Relaxed structures: amorphous SiO2/HfO2 with an oxide layer of 75% Nd and 25% V

Each slab has the added oxide between SiO2 below and HfO2 above. Learned potentials melted, quenched and relaxed it. DFT then relaxed only its middle, for up to 12 steps.

A slab (Hf24Nd6O110Si24V2), relaxed in r2SCAN:
166
Lattice="10.5 0 0 0 10.5 0 0 0 29" pbc="T T F"
O 4.412 6.795 5.037
O 7.144 5.593 5.138
O 6.762 8.245 5.176
O 9.366 8.758 5.185
O 7.743 0.365 5.371
O 1.712 7.989 5.367
O 9.973 4.476 5.619
O 1.966 5.513 5.573
Si 6.051 6.814 5.552
Si 2.872 6.86 5.757
Si 7.913 9.271 5.765
O 7.751 3.126 5.916
Si 8.308 4.665 5.942
O 5.55 1.588 6.046
Si 0.274 8.526 6.005
Si 7.18 1.645 6.246
Si 0.908 4.649 6.479
O 0.64 10.018 6.496
O 3.124 0.401 6.597
O 1.903 3.441 7.002
Si 4.538 0.977 7.164
O 5.881 6.712 7.164
O 10.245 7.582 7.204
O 8.402 5.485 7.339
O 3.268 7.054 7.335
O 7.734 9.245 7.414
Si 1.796 0.036 7.467
O 4.245 4.676 7.539
O 7.498 1.3 7.824
O 0.429 5.288 7.911
Si 4.544 6.226 7.922
Si 3.195 3.532 8.014
Si 9.655 6.299 7.989
O 5.365 10.351 8.015
O 4.045 2.17 8.122
O 1.057 1.199 8.362
Si 6.973 10.341 8.373
O 2.264 9.379 8.513
O 2.497 3.414 9.501
O 4.467 6.503 9.485
O 9.424 6.74 9.491
Si 1.687 1.947 9.728
O 7.108 9.805 9.88
O 6.958 6.316 10.012
Si 2.247 9.674 10.158
O 2.648 0.763 10.316
Si 8.435 6.212 10.645
Si 5.52 6.406 10.689
O 6.969 1.631 10.844
O 0.667 2.465 10.839
O 0.788 9.521 10.916
O 3.203 8.713 11.041
O 8.701 4.734 11.088
Si 6.595 0.146 11.206
Nd 8.943 2.625 11.387
O 5.08 5.082 11.519
O 5.539 7.728 11.62
O 5.09 10.295 11.693
O 8.634 7.21 11.908
Si 4.431 8.857 12.108
Nd 1.7 4.301 12.308
O 0.638 6.196 12.462
Si 0.47 9.735 12.505
O 7.453 10.01 12.501
O 9.87 0.458 12.637
Si 9.849 6.929 13.042
Si 5.101 4.913 13.148
O 10.29 8.499 13.295
O 1.841 10.112 13.3
Si 8.425 0.456 13.446
O 7.916 1.96 13.398
O 10.155 3.807 13.354
O 5.562 3.443 13.634
O 3.595 5.19 13.698
O 4.347 8.527 13.677
O 6.155 5.947 13.807
Nd 7.121 7.996 13.986
O 1.856 3 14.335
O 8.93 6.425 14.276
Nd 7.746 3.992 14.637
Si 0.327 3.338 14.785
O 8.468 10.148 14.837
V 2.135 10.223 15.077
O 9.666 2.326 15.27
O 3.42 0.712 15.404
Nd 4.059 3.028 15.423
Nd 4.034 6.936 15.568
O 0.749 0.402 15.669
O 0.333 4.463 15.972
O 2.198 8.675 15.969
O 6.066 4.512 16.116
O 6.175 8.026 16.073
Hf 9.183 0.753 16.407
O 3.104 4.822 16.398
O 7.427 1.834 16.537
Hf 1.512 5.027 17.484
O 2.546 6.838 17.662
O 7.751 10.052 17.723
O 10.152 2.116 17.841
O 4.891 2.822 17.842
O 0.085 6.711 17.83
O 10.321 10.028 17.842
O 2.053 2.754 17.924
O 5.062 6.627 17.921
Hf 6.184 4.819 18.004
Hf 6.406 8.339 18.037
Hf 1.288 8.418 17.998
O 5.212 10.092 18.006
O 2.284 10.417 18.017
Hf 6.476 1.33 18.206
O 7.668 6.162 18.18
V 1.28 1.29 18.518
O 7.424 3.406 18.724
Hf 9.242 6.598 19.322
Hf 9.147 2.863 19.441
Hf 3.679 3.09 19.439
O 2.549 4.851 19.352
Hf 3.717 6.611 19.415
Hf 9.014 9.922 19.424
O 7.912 8.251 19.507
Hf 3.829 10.108 19.477
O 2.61 8.405 19.551
O 7.928 1.157 19.665
O 10.053 4.713 19.75
O 5.052 4.759 19.849
O 10.452 8.321 19.84
O 5.078 1.329 19.935
O 2.506 1.377 19.887
O 5.124 8.313 19.871
O 0.032 1.176 19.951
O 9.227 3.024 21.54
O 9.226 6.523 21.54
O 9.225 10.024 21.54
O 3.973 3.026 21.564
O 3.972 6.525 21.562
O 3.972 10.024 21.563
O 1.255 3.018 21.749
O 6.5 3.027 21.747
O 1.254 6.52 21.746
O 6.499 6.524 21.748
O 1.255 10.02 21.749
O 6.497 10.025 21.75
Hf 0.14 1.269 22.027
Hf 5.385 1.276 22.045
Hf 0.14 4.769 22.025
Hf 5.385 4.775 22.046
Hf 0.14 8.27 22.025
Hf 5.385 8.274 22.045
Hf 2.72 3.018 23.147
Hf 7.977 3.024 23.127
Hf 2.719 6.519 23.144
Hf 7.977 6.523 23.127
Hf 2.72 10.019 23.146
Hf 7.976 10.023 23.127
O 4.015 1.273 23.519
O 9.268 1.274 23.495
O 4.016 4.773 23.521
O 9.271 4.771 23.495
O 4.016 8.27 23.52
O 9.269 8.274 23.494
O 1.572 1.269 23.567
O 6.829 1.277 23.562
O 1.572 4.769 23.562
O 6.83 4.776 23.563
O 1.572 8.268 23.563
O 6.83 8.274 23.561

A slab (Hf24Nd6O110Si24V2), relaxed in r2SCAN:
166
Lattice="10.5 0 0 0 10.5 0 0 0 29" pbc="T T F"
O 4.008 6.889 5.005
O 0.987 2.714 5.143
O 1.86 5.415 5.131
O 1.375 8.033 5.189
O 0.278 0.039 5.336
O 5.607 4.732 5.375
O 6.736 7.254 5.39
O 9.162 8.438 5.543
Si 2.464 6.873 5.602
O 5.872 1.86 5.726
Si 5.41 6.345 5.699
Si 0.933 4.253 5.765
Si 0.179 8.973 5.842
O 9.908 4.815 5.87
Si 1.073 1.298 5.995
O 6.916 9.828 5.989
O 2.594 0.757 6.216
Si 6.163 3.413 6.193
O 7.766 3.491 6.211
Si 7.649 8.38 6.181
Si 6.219 0.589 6.723
Si 8.824 4.387 7.011
O 2.664 7.051 7.222
O 1.383 4.031 7.294
O 5.21 6.527 7.298
O 4.829 0.07 7.419
O 0.377 8.959 7.44
O 0.527 1.597 7.525
Si 3.307 0.58 7.671
O 5.564 3.476 7.693
O 8.032 5.595 7.691
O 7.292 1.156 7.835
O 7.77 8.082 7.791
Si 3.836 6.4 8.149
O 3.392 2.081 8.293
Si 0.557 3.048 8.273
O 9.531 3.603 8.251
O 3.46 4.846 8.271
Si 4.21 3.451 8.557
O 2.446 10.055 8.633
Si 8.149 6.807 8.747
Si 0.07 8.499 8.953
O 9.705 7.169 9.112
Si 7.377 0.928 9.456
O 4.11 7.244 9.514
O 10.332 10.027 9.569
O 1.073 3.009 9.773
O 5.814 1.21 9.923
O 1.382 8.302 9.943
Si 1.455 9.987 9.943
O 7.553 9.852 9.988
O 7.56 6.173 10.076
O 8.281 2.013 10.164
O 4.454 3.535 10.191
Nd 8.36 4.13 10.836
O 4.24 9.776 10.811
O 1.988 5.296 10.937
Si 4.378 8.102 10.861
Si 1.254 3.89 11.122
O 1.773 0.307 11.248
Si 5.222 0.503 11.22
O 5.967 8.004 11.273
Si 7.149 9.128 11.397
Si 3.956 3.156 11.655
O 10.378 4.162 11.895
O 2.338 3.016 12.046
O 3.256 7.817 11.983
O 4.426 1.62 12.07
O 8.448 8.567 12.147
O 6.392 10.393 12.21
O 7.192 3.474 12.756
Nd 1.574 6.358 12.82
O 4.38 4.104 12.889
Nd 2.428 9.806 13.046
O 0.499 8.509 13.055
Si 9.431 8.156 13.384
O 9.507 6.543 13.692
O 3.608 6.936 14.223
O 2.713 1.313 14.32
V 7.024 3.121 14.35
Hf 3.374 3.192 14.39
O 4.92 9.294 14.414
O 7.67 1.509 14.684
O 5.354 2.529 14.795
O 8.789 8.762 14.753
O 2.183 4.806 14.908
Hf 5.772 0.447 15.163
O 7.64 4.374 15.269
V 4.268 7.879 15.353
O 0.82 10.054 15.597
Nd 8.718 6.502 15.839
O 2.909 8.851 15.956
Nd 9.187 0.299 16.061
O 0.783 6.669 16.122
O 5.779 7.16 16.067
Hf 2.219 0.855 16.245
Si 2.034 5.613 16.346
O 3.262 2.799 16.408
O 4.331 0.508 16.532
O 0.602 2.066 16.453
O 3.357 6.459 16.818
O 6.78 10.44 16.752
Hf 1.122 8.496 17.014
O 9.631 8.694 17.335
O 1.698 4.581 17.577
O 9.344 4.807 17.702
O 9.012 1.779 17.942
Hf 0.05 3.216 17.992
Hf 5.309 6.542 17.967
O 4.978 4.641 18.077
O 1.912 10.4 18.104
Hf 3.501 3.429 18.213
O 4.767 8.623 18.218
Hf 5.255 0.122 18.317
O 7.268 6.602 18.525
O 1.641 7.825 18.805
O 4.54 1.922 18.882
O 1.712 2.51 19.163
Nd 8.537 8.615 19.303
O 6.983 0.11 19.439
Hf 8.388 5.103 19.464
Hf 8.03 1.865 19.643
O 7.082 3.516 19.608
Hf 3.318 8.278 19.608
Hf 1.757 0.721 19.906
O 9.682 3.294 19.981
O 4.485 6.735 19.971
O 3.792 10.228 20.03
O 9.503 6.674 20.085
O 10.342 10.392 20.074
O 3.199 1.475 21.692
O 8.45 1.478 21.681
O 3.199 4.974 21.692
O 8.453 4.98 21.678
O 3.195 8.482 21.693
O 8.449 8.489 21.678
O 0.481 1.479 21.884
O 5.727 1.476 21.886
O 0.481 4.977 21.88
O 5.727 4.979 21.878
O 0.478 8.481 21.885
O 5.725 8.479 21.879
Hf 4.614 3.227 22.172
Hf 9.867 3.227 22.163
Hf 4.613 6.728 22.173
Hf 9.868 6.728 22.161
Hf 4.611 10.228 22.175
Hf 9.865 10.231 22.166
Hf 1.951 1.476 23.278
Hf 7.205 1.477 23.269
Hf 1.95 4.974 23.276
Hf 7.203 4.979 23.263
Hf 1.949 8.478 23.279
Hf 7.202 8.479 23.264
O 3.247 3.224 23.648
O 8.498 3.23 23.634
O 3.248 6.727 23.648
O 8.5 6.731 23.631
O 8.498 10.231 23.641
O 0.803 3.228 23.699
O 6.058 3.232 23.694
O 0.805 6.725 23.694
O 6.059 6.73 23.692
O 0.803 10.229 23.699
O 3.247 10.227 23.654
O 6.057 10.226 23.697

A slab (Hf24Nd6O110Si24V2), relaxed in r2SCAN:
166
Lattice="10.5 0 0 0 10.5 0 0 0 30" pbc="T T F"
O 7.545 0.778 5.436
O 10.329 0.141 5.552
O 1.851 8.677 5.664
O 4.796 1.503 5.78
O 2.276 0.732 5.93
O 6.737 3.185 5.948
O 2.401 5.958 5.882
Si 8.825 0.057 6.165
Si 6.364 1.635 6.193
O 4.416 7.71 6.165
O 8.548 8.969 6.16
Si 2.773 7.508 6.318
Si 1.202 10.078 6.258
O 2.776 3.269 6.44
O 6.147 5.694 6.36
Si 3.366 1.736 6.547
Si 2.027 4.667 6.85
O 0.393 4.509 6.896
Si 6.69 4.343 7.061
O 9.346 6.672 7.101
Si 5.548 6.995 7.122
Si 8.456 7.984 7.426
O 8.212 4.478 7.603
O 6.854 7.806 7.634
O 8.913 0.657 7.697
Si 9.656 5.201 7.712
O 6.475 1.238 7.776
O 0.888 9.844 7.848
O 2.497 7.604 7.917
O 3.584 1.217 8.063
O 5.593 3.934 8.203
O 2.55 5.073 8.338
O 4.798 6.534 8.482
O 9.142 8.653 8.73
Si 7.773 1.135 8.759
Si 3.217 6.475 8.828
Si 0.05 9.358 9.15
O 10.115 5.268 9.259
Si 4.047 1.03 9.631
O 8.207 2.486 9.559
Si 5.367 3.687 9.782
O 7.622 0.055 9.967
O 5.247 2.09 9.977
O 0.768 8.249 10.088
O 4.593 10.077 10.121
O 10.189 0.086 10.15
O 4.024 4.274 10.419
O 2.812 6.49 10.4
O 6.661 4.351 10.496
O 2.808 1.409 10.644
Si 10.398 5.011 10.801
Si 7.848 3.326 10.919
O 1.363 4.365 11.05
Si 8.835 10.284 11.025
Si 2.842 5.05 11.15
O 9.204 4.111 11.412
Si 0.084 7.982 11.542
O 9.058 8.665 11.496
O 10.29 6.361 11.722
Si 4.837 9.527 11.694
O 4.254 8.062 11.953
O 7.318 2.563 12.198
Si 2.987 1.338 12.27
O 6.331 9.631 12.26
O 8.836 0.488 12.448
O 3.849 0.02 12.612
O 3.761 2.692 12.767
O 3.126 5.239 12.762
O 0.924 8.501 12.765
O 1.604 1.29 13.108
Nd 2.852 7.692 13.593
Nd 7.898 9.017 13.674
Hf 8.247 1.997 13.847
Si 3.395 3.907 13.783
O 10.106 2.825 13.912
Si 1.034 2.188 14.345
Nd 9.494 5.249 14.318
O 2.002 3.498 14.516
O 0.99 6.356 14.722
O 8.051 6.971 14.686
O 4.51 4.28 14.828
O 7.877 3.732 14.859
O 8.796 0.335 15.03
O 6.57 1.427 15.04
O 4.263 8.758 15.242
O 0.907 1.365 15.719
O 6.925 9.178 15.893
O 1.722 9.124 16.039
V 7.264 0.336 16.225
Nd 6.096 3.619 16.201
O 9.665 8.581 16.215
Hf 0.698 7.278 16.396
V 3.352 8.643 16.613
O 9.499 6.005 16.736
O 2.91 6.977 16.724
Hf 7.86 7.383 16.713
Hf 10.437 10.401 16.691
O 6.39 5.974 16.834
O 8.674 0.684 17.404
O 6.288 0.891 17.555
O 4.02 9.217 18.081
O 4.752 4.084 18.381
O 7.876 4.109 18.433
O 0.793 6.941 18.387
O 7.804 8.966 18.43
O 0.642 9.866 18.45
O 0.823 4.232 18.525
Hf 6.211 5.502 18.823
Nd 2.765 5.575 18.766
Hf 9.789 5.494 18.873
O 7.934 6.593 18.865
Hf 7.476 0.378 19.18
O 3.071 1.78 19.534
O 5.08 6.939 19.463
O 8.981 1.598 19.807
O 6.276 1.864 20.025
Nd 0.986 2.478 20.003
Hf 0.911 8.531 20.003
Hf 4.44 2.919 20.127
O 2.629 7.37 20.104
Hf 4.218 8.656 20.093
Hf 7.897 3.19 20.209
Hf 8.174 8.113 20.24
O 9.886 7.029 20.337
O 6.285 9.52 20.518
O 2.825 4.225 20.616
O 9.581 4.322 20.591
O 6.215 4.472 20.637
O 9.53 9.551 20.615
O 2.564 9.744 20.664
O 0.906 3.176 22.277
O 4.408 3.176 22.274
O 7.91 3.178 22.272
O 0.9 8.427 22.269
O 4.409 8.426 22.269
O 7.919 8.428 22.269
O 0.907 0.454 22.464
O 4.408 0.451 22.465
O 7.91 0.454 22.461
O 0.905 5.702 22.465
O 4.406 5.701 22.466
O 7.907 5.704 22.461
Hf 2.654 4.587 22.759
Hf 6.157 4.588 22.756
Hf 9.655 4.585 22.757
Hf 2.655 9.84 22.753
Hf 6.16 9.839 22.751
Hf 9.658 9.835 22.755
Hf 0.907 1.92 23.859
Hf 4.408 1.923 23.856
Hf 7.91 1.921 23.855
Hf 0.904 7.174 23.854
Hf 4.407 7.173 23.853
Hf 7.909 7.173 23.852
O 2.657 3.216 24.232
O 6.159 3.215 24.227
O 9.653 3.213 24.231
O 2.653 8.466 24.221
O 6.16 8.466 24.221
O 9.658 8.465 24.232
O 2.657 0.774 24.28
O 6.159 0.774 24.279
O 9.657 0.77 24.282
O 2.656 6.027 24.281
O 6.157 6.026 24.28
O 9.654 6.022 24.282

A slab (Hf24Nd6O110Si24V2), relaxed in r2SCAN:
166
Lattice="10.5 0 0 0 10.5 0 0 0 29" pbc="T T F"
O 3.939 5.173 5.03
O 6.318 6.711 5.007
O 8.316 8.392 5.186
O 9.181 1.003 5.327
O 1.421 1.264 5.261
O 1.202 4.577 5.326
O 3.978 0.631 5.462
O 8.992 4.563 5.524
O 10.44 6.802 5.533
O 5.67 9.144 5.494
O 0.269 9.429 5.462
O 6.534 1.057 5.686
Si 5.37 5.598 5.699
Si 0.126 0.5 5.845
Si 6.825 8.054 5.769
O 6.305 4.277 5.855
Si 2.709 4.539 5.918
Si 9.786 8.22 5.892
Si 10.389 5.257 6.006
Si 5.329 0.082 6.136
Si 2.78 1.459 6.13
O 3.137 3.019 6.215
Si 7.97 1.132 6.409
Si 7.769 4.099 6.514
O 8.038 2.604 7.044
O 4.993 6.322 7.1
O 2.613 5.385 7.302
O 7.034 8.044 7.397
O 0.086 0.824 7.457
O 9.595 8.329 7.508
O 8.042 10.459 7.521
O 2.591 0.856 7.631
O 10.423 5.112 7.641
O 5.168 0.045 7.759
O 7.86 4.992 7.863
Si 3.793 6.082 8.143
Si 8.206 8.943 8.086
Si 1.27 0.757 8.558
Si 9.235 4.966 8.733
O 3.204 7.436 8.938
O 1.116 2.191 9.257
O 4.276 5.099 9.348
Si 5.16 10.441 9.361
O 9.344 3.536 9.497
O 8.165 9.034 9.664
O 1.353 10.169 9.737
O 9.468 6.116 9.808
O 3.786 0.573 9.915
O 5.164 8.885 9.943
O 6.273 0.858 10.073
Si 10.496 2.749 10.264
Si 3.897 7.945 10.386
O 5.267 3.259 10.665
Nd 0.791 6.89 10.745
Si 2.555 0.075 10.803
Si 4.625 4.799 10.958
O 9.873 1.52 11.11
O 0.931 3.695 11.2
Si 8.504 8.848 11.243
Si 5.99 1.969 11.265
O 3.913 6.63 11.292
O 2.943 9.027 11.285
O 10.034 8.488 11.481
O 2.265 1.368 11.73
O 6.03 5.371 11.681
O 7.497 2.37 11.822
O 7.453 7.721 11.757
O 3.363 4.132 11.975
O 8.139 10.246 12.042
Si 2.126 2.999 12.103
Si 8.688 1.285 12.188
O 5.348 1.335 12.608
Si 6.88 6.435 12.56
O 0.579 6.022 12.806
O 8.136 5.632 13.297
O 1.667 3.01 13.622
O 9.017 1.689 13.699
O 5.903 7.126 13.669
Nd 5.241 9.729 13.671
V 9.834 5.999 13.954
Nd 6.874 2.842 14.396
Nd 2.908 4.633 14.714
O 9.858 7.558 14.685
O 3.48 9.975 14.679
O 5.287 4.572 14.831
O 10.386 4.863 15.002
O 6.194 0.797 15.411
Nd 0.062 2.317 15.394
Hf 5.594 6.438 15.544
O 6.033 8.703 15.748
O 0.715 0.12 15.756
O 3.587 6.607 15.8
O 8.302 3.119 16.056
Hf 10.303 8.932 16.079
O 8.453 9.948 16.104
O 2.41 3.046 16.241
V 6.807 10.045 16.443
O 7.304 6.411 16.494
Nd 2.865 10.392 16.752
O 1.513 8.242 16.904
O 10.148 2.023 17.709
O 1.872 5.155 17.845
O 4.47 5.18 17.81
Hf 2.843 6.957 17.778
O 4.063 8.575 17.842
O 4.101 1.702 17.878
O 9.703 5.098 17.891
O 9.512 8.294 17.85
Hf 8.522 3.263 18.053
Hf 3.134 3.524 18.053
O 6.349 10.05 18.139
Hf 8.327 6.577 18.19
O 7.148 2.033 18.707
O 7.316 4.786 18.782
O 1.428 10.338 18.873
O 6.695 7.202 19.229
Hf 5.41 1.571 19.367
O 1.716 3.16 19.427
Hf 0.507 5.128 19.403
O 1.519 7.085 19.396
Hf 0.272 8.714 19.427
Hf 5.3 8.658 19.38
Hf 0.394 1.499 19.461
Hf 5.575 5.343 19.475
O 4.582 3.446 19.834
O 9.642 3.374 19.918
O 9.549 6.796 19.95
O 4.231 6.908 19.892
O 4.459 10.389 20.002
O 9.631 10.401 19.983
O 0.281 1.636 21.572
O 5.532 1.637 21.574
O 0.282 5.146 21.57
O 5.532 5.142 21.574
O 0.284 8.643 21.571
O 5.533 8.643 21.574
O 3.005 1.646 21.768
O 8.254 1.647 21.768
O 3.005 5.146 21.769
O 8.253 5.146 21.766
O 3.005 8.645 21.767
O 8.256 8.644 21.767
Hf 4.119 3.396 22.06
Hf 9.368 3.397 22.057
Hf 4.12 6.897 22.057
Hf 9.37 6.896 22.055
Hf 4.12 10.396 22.057
Hf 9.37 10.396 22.055
Hf 1.534 1.643 23.156
Hf 6.784 1.643 23.158
Hf 1.533 5.145 23.156
Hf 6.785 5.145 23.158
Hf 1.534 8.644 23.156
Hf 6.786 8.644 23.157
O 0.241 3.397 23.526
O 5.491 3.395 23.532
O 0.241 6.897 23.528
O 5.491 6.899 23.53
O 0.241 10.395 23.528
O 5.492 10.396 23.53
O 2.682 3.395 23.584
O 7.932 3.397 23.584
O 2.682 6.895 23.582
O 7.933 6.893 23.582
O 2.681 10.395 23.581
O 7.933 10.394 23.58

A slab (Hf24Nd6O110Si24V2), relaxed in r2SCAN:
166
Lattice="10.5 0 0 0 10.5 0 0 0 30" pbc="T T F"
O 1.486 5.811 5.313
O 1.448 0.438 5.607
O 2.027 2.975 5.569
O 0.643 8.482 5.67
O 9.312 0.175 5.988
O 3.98 1.221 5.984
Si 1.259 4.335 6.027
O 10.128 4.132 6.066
O 6.756 0.891 6.15
Si 1.515 7.2 6.222
O 5.111 9.277 6.231
Si 0.287 9.986 6.229
Si 2.407 1.551 6.303
O 3.102 7.544 6.436
Si 5.26 0.381 6.555
Si 8.188 0.898 6.962
Si 4.492 8.036 7.114
O 7.865 5.227 7.243
O 8.543 2.497 7.289
Si 9.067 4.085 7.321
O 5.612 6.841 7.31
O 1.867 4.511 7.53
O 0.76 6.857 7.628
O 2.063 1.444 7.933
O 0.387 9.993 7.852
Si 6.961 6.324 8.108
O 5.217 0.581 8.156
O 8.077 10.421 8.307
Si 0.943 5.465 8.45
O 7.754 7.709 8.541
O 10.018 4.666 8.572
O 4.125 8.691 8.571
Si 0.948 0.635 8.853
O 10.356 1.817 9.246
Si 7.771 9.174 9.311
Si 4.861 9.972 9.264
O 6.723 5.335 9.457
O 6.216 9.295 9.837
O 1.417 5.712 9.985
O 5.676 2.817 10.095
O 1.544 0.11 10.228
O 8.242 3.049 10.342
Si 6.837 3.91 10.376
O 4.284 0.373 10.475
Si 9.79 2.531 10.607
O 8.601 8.906 10.608
Si 4.696 1.885 11.056
O 10.496 3.87 11.18
O 3.38 2.701 11.392
Si 0.748 5.291 11.433
Si 0.864 0.186 11.722
O 10.198 1.366 11.72
O 6.646 4.646 11.813
Nd 7.38 7.246 11.77
O 10.226 6.527 11.913
O 0.402 9.163 11.875
O 5.553 1.534 12.403
O 1.764 4.996 12.651
O 1.997 0.46 12.845
Si 10.26 8.002 12.789
O 5.661 8.152 12.903
Nd 3.426 8.722 13.231
O 8.764 8.314 13.282
Nd 2.497 2.682 13.402
Si 6.741 4.667 13.48
O 7.739 5.856 13.754
O 0.903 7.8 13.909
Si 6.014 1.806 13.95
O 6.962 3.148 13.98
O 5.228 5.089 13.962
O 6.8 0.578 14.569
O 3.279 6.803 14.598
O 4.579 2.18 14.714
O 0.612 3.309 14.772
Nd 1.145 5.767 14.798
Nd 6.799 8.895 14.808
O 4.343 9.506 14.973
Si 4.259 5.652 15.1
O 3.228 4.409 15.456
O 8.985 7.827 16.081
Si 0.079 3.191 16.27
O 9.182 4.069 16.36
O 4.983 6.064 16.503
Hf 3.993 2.841 16.586
O 2.773 1.371 16.739
O 0.894 6.738 16.984
O 0.045 1.847 17.149
Nd 3.882 9.759 17.06
O 1.205 4.033 17.21
O 6.094 8.951 17.177
O 5.81 2.671 17.314
V 9.839 7.671 17.422
O 7.086 5.399 17.529
Si 8.52 4.702 17.692
O 0.227 9.139 17.757
V 5.451 5.653 18.232
O 9.561 5.782 18.325
Hf 1.438 2.116 18.577
O 3.277 3.026 18.644
O 3.64 5.481 18.57
Hf 1.509 5.589 18.557
O 3.028 8.025 18.713
O 8.489 8.046 18.717
O 5.213 0.416 18.778
O 8.321 3.495 18.805
O 7.771 0.448 19.025
Hf 6.543 2.158 19.049
Hf 6.656 9.199 19.015
O 2.389 0.301 19.105
O 5.707 7.042 19.249
O 5.693 4.319 19.435
Hf 1.404 9.047 19.415
O 0.797 4.079 19.757
O 0.673 7.059 19.779
O 10.456 1.699 19.983
Hf 3.91 3.774 20.418
Hf 3.998 7.49 20.428
Hf 4.023 0.458 20.481
Hf 9.452 3.71 20.52
Hf 9.271 7.412 20.495
O 5.204 9.148 20.523
Hf 9.105 0.367 20.552
O 5.266 2.134 20.625
O 10.395 9.303 20.662
O 8.541 5.552 20.944
O 2.77 2.126 21.021
O 8.089 2.18 21.016
O 3.085 5.642 20.994
O 7.928 9.031 20.982
O 2.749 9.068 21.049
O 4.023 0.358 22.649
O 9.27 0.368 22.638
O 4.027 3.861 22.647
O 9.271 3.865 22.641
O 9.274 7.362 22.642
O 4.027 7.353 22.652
O 1.496 0.353 22.834
O 6.742 0.368 22.841
O 1.496 3.853 22.835
O 6.744 3.87 22.846
O 1.5 7.352 22.84
O 6.745 7.365 22.845
Hf 2.612 2.105 23.127
Hf 7.858 2.118 23.126
Hf 2.615 5.601 23.13
Hf 7.86 5.617 23.13
Hf 2.613 9.104 23.132
Hf 7.857 9.117 23.125
Hf 0.023 0.356 24.221
Hf 5.274 0.363 24.235
Hf 0.024 3.854 24.225
Hf 5.274 3.863 24.237
Hf 0.025 7.354 24.226
Hf 5.276 7.361 24.239
O 1.172 2.102 24.648
O 3.98 2.113 24.604
O 9.23 2.113 24.598
O 1.169 5.601 24.649
O 3.977 5.605 24.612
O 9.228 5.612 24.603
O 1.168 9.103 24.649
O 3.977 9.11 24.611
O 9.227 9.117 24.596
O 6.423 2.115 24.657
O 6.422 5.617 24.663
O 6.419 9.115 24.654
